Relaxed surfaces of SbAlGeO6 (P42nm)

Miller indices refer to the conventional cell with roughly a = 4.5 Å, c = 8.8 Å. A slab's termination, or an adsorbate's site, needn't be the most stable one. Unless it was free, the lattice is the bulk crystal's, which may come from another functional.

A (110) slab (8 Al, 8 Ge, 48 O and 8 Sb atoms), relaxed in r2SCAN+rVV10:
72
Lattice="6.3288 0 0 0 8.821 0 0 0 26.2956" pbc="T T F"
O 0 2.886 7.037
O 0 0.01 7.117
O 0 5.919 7.085
Ge 0 1.441 8.124
Al 0 7.369 8.15
Sb 0 4.413 8.213
O 1.969 1.528 8.253
O 4.36 1.528 8.253
O 2.024 4.409 8.311
O 4.305 4.409 8.311
O 1.963 7.266 8.257
O 4.365 7.266 8.257
Sb 3.164 8.819 8.505
Al 3.164 2.954 8.58
Ge 3.164 5.84 8.59
O 0 8.805 9.525
O 0 2.885 9.555
O 0 5.898 9.619
O 3.164 2.882 10.38
O 3.164 5.914 10.38
O 3.164 8.802 10.422
Al 0 2.926 11.429
O 1.273 1.501 11.538
O 5.056 1.501 11.538
Ge 0 5.862 11.458
Sb 0 8.806 11.466
O 1.197 4.393 11.554
O 5.131 4.393 11.554
O 1.264 7.285 11.558
O 5.065 7.285 11.558
Ge 3.164 1.449 11.66
Sb 3.164 4.391 11.679
Al 3.164 7.344 11.666
O 3.164 8.817 12.813
O 3.164 2.858 12.89
O 3.164 5.915 12.889
O 0 2.858 13.406
O 0 5.915 13.407
O 0 8.817 13.483
Ge 0 1.449 14.636
Sb 0 4.391 14.617
Al 0 7.344 14.629
O 1.967 4.393 14.742
O 4.362 4.393 14.742
O 1.9 7.285 14.737
O 4.428 7.285 14.737
O 1.892 1.501 14.758
O 4.437 1.501 14.758
Ge 3.164 5.862 14.838
Sb 3.164 8.806 14.829
Al 3.164 2.926 14.867
O 0 2.882 15.915
O 0 5.914 15.916
O 0 8.802 15.873
O 3.164 2.885 16.74
O 3.164 5.898 16.676
O 3.164 8.805 16.771
Al 0 2.954 17.716
Ge 0 5.84 17.705
Sb 0 8.819 17.791
O 1.195 1.528 18.042
O 5.134 1.528 18.042
O 1.14 4.409 17.984
O 5.189 4.409 17.984
O 1.201 7.266 18.039
O 5.128 7.266 18.039
Sb 3.164 4.413 18.082
Al 3.164 7.369 18.146
Ge 3.164 1.441 18.172
O 3.164 0.01 19.178
O 3.164 5.919 19.21
O 3.164 2.886 19.259

A (100) slab (6 Al, 6 Ge, 36 O and 6 Sb atoms), relaxed in r2SCAN+rVV10:
54
Lattice="4.4751 0 0 0 8.821 0 0 0 27.2514" pbc="T T F"
O 1.523 2.871 7.017
O 1.624 5.923 7.017
O 1.527 0.019 7.098
Ge 2.052 1.42 8.009
Sb 2.178 4.407 8.021
Al 2.1 7.389 8.016
O 3.216 2.873 8.796
O 3.242 5.905 8.847
O 3.155 8.811 8.8
O 0.902 1.519 9.428
O 0.91 7.284 9.417
O 0.868 4.391 9.459
Al 4.439 2.934 10.263
Ge 4.452 5.858 10.266
Sb 4.432 8.807 10.266
O 3.531 1.511 11.139
O 3.59 4.395 11.085
O 3.549 7.276 11.145
O 1.304 2.877 11.639
O 1.304 5.906 11.627
O 1.352 8.812 11.673
Ge 2.203 1.452 12.504
Sb 2.207 4.397 12.509
Al 2.205 7.339 12.503
O 3.054 8.812 13.33
O 3.1 2.873 13.387
O 3.106 5.909 13.388
O 0.869 1.499 13.863
O 0.817 4.402 13.921
O 0.863 7.283 13.865
Al 4.442 2.929 14.748
Ge 4.44 5.862 14.748
Sb 4.445 8.808 14.743
O 3.541 1.496 15.624
O 3.59 4.401 15.579
O 3.541 7.287 15.612
O 1.312 2.865 16.107
O 1.294 5.922 16.112
O 1.352 8.806 16.166
Ge 2.214 1.448 16.986
Sb 2.195 4.397 16.985
Al 2.201 7.345 16.989
O 3.147 2.874 17.834
O 3.139 5.93 17.823
O 3.106 8.801 17.792
O 1.004 1.494 18.404
O 0.917 4.4 18.452
O 0.978 7.283 18.456
Al 4.338 2.979 19.235
Ge 4.29 5.831 19.243
Sb 4.416 8.817 19.231
O 3.862 1.512 20.235
O 3.764 4.429 20.154
O 3.76 7.282 20.234

A (110) slab (12 Al, 12 Ge, 72 O and 12 Sb atoms), relaxed in r2SCAN+rVV10 with the first 36 atoms held:
108
Lattice="6.3288 0 0 0 8.821 0 0 0 32.6243" pbc="T T F"
O 0 2.876 13.477
O 0 5.914 13.469
O 0 8.813 13.543
Ge 0 1.453 14.73
O 1.903 1.503 14.73
O 4.426 1.503 14.73
Al 3.164 2.932 14.73
Sb 0 4.401 14.73
O 1.978 4.402 14.73
O 4.351 4.402 14.73
Ge 3.164 5.864 14.73
Al 0 7.342 14.73
O 1.911 7.286 14.73
O 4.417 7.286 14.73
Sb 3.164 8.812 14.73
O 0 8.813 15.917
O 0 2.876 15.983
O 0 5.914 15.991
O 3.164 2.876 16.641
O 3.164 5.914 16.633
O 3.164 8.813 16.708
O 1.261 1.503 17.894
Ge 3.164 1.453 17.894
O 5.068 1.503 17.894
Al 0 2.932 17.894
O 1.187 4.402 17.894
Sb 3.164 4.401 17.894
O 5.142 4.402 17.894
Ge 0 5.864 17.894
O 1.253 7.286 17.894
Al 3.164 7.342 17.894
O 5.076 7.286 17.894
Sb 0 8.812 17.894
O 3.164 2.876 19.147
O 3.164 8.813 19.081
O 3.164 5.914 19.156
O 0 2.892 7.072
O 0 5.924 7.121
O 0 0.015 7.157
Ge 0 1.448 8.163
O 1.97 1.535 8.245
O 4.359 1.535 8.245
O 1.964 7.27 8.248
O 4.365 7.27 8.248
Al 0 7.374 8.189
Sb 0 4.419 8.251
O 2.025 4.415 8.306
O 4.303 4.415 8.306
Sb 3.164 0.004 8.476
Al 3.164 2.959 8.553
Ge 3.164 5.846 8.566
O 0 2.889 9.592
O 0 8.812 9.569
O 0 5.901 9.658
O 3.164 2.883 10.353
O 3.164 5.923 10.356
O 3.164 8.809 10.393
Al 0 2.932 11.492
Ge 0 5.867 11.517
Sb 0 8.81 11.525
O 1.275 1.509 11.561
Ge 3.164 1.455 11.615
O 5.053 1.509 11.561
O 1.201 4.396 11.572
Sb 3.164 4.397 11.637
O 5.128 4.396 11.572
O 1.267 7.288 11.58
Al 3.164 7.348 11.621
O 5.062 7.288 11.58
O 3.164 2.866 12.847
O 3.164 5.922 12.847
O 3.164 8.816 12.759
O 0 2.866 19.778
O 0 5.922 19.778
O 0 8.816 19.865
Ge 0 1.455 21.009
Sb 0 4.397 20.987
Al 0 7.348 21.003
O 1.897 7.288 21.045
O 4.431 7.288 21.045
O 1.889 1.509 21.063
O 4.44 1.509 21.063
Al 3.164 2.932 21.132
O 1.963 4.396 21.052
O 4.365 4.396 21.052
Ge 3.164 5.867 21.107
Sb 3.164 8.81 21.099
O 0 8.809 22.231
O 0 2.883 22.271
O 0 5.923 22.268
O 3.164 2.889 23.033
O 3.164 5.901 22.966
O 3.164 8.812 23.055
Sb 0 0.004 24.148
Al 0 2.959 24.071
Ge 0 5.846 24.059
O 1.139 4.415 24.318
O 5.19 4.415 24.318
O 1.194 1.535 24.379
O 5.135 1.535 24.379
Sb 3.164 4.419 24.373
O 1.201 7.27 24.377
O 5.128 7.27 24.377
Al 3.164 7.374 24.435
Ge 3.164 1.448 24.462
O 3.164 0.015 25.468
O 3.164 5.924 25.503
O 3.164 2.892 25.552
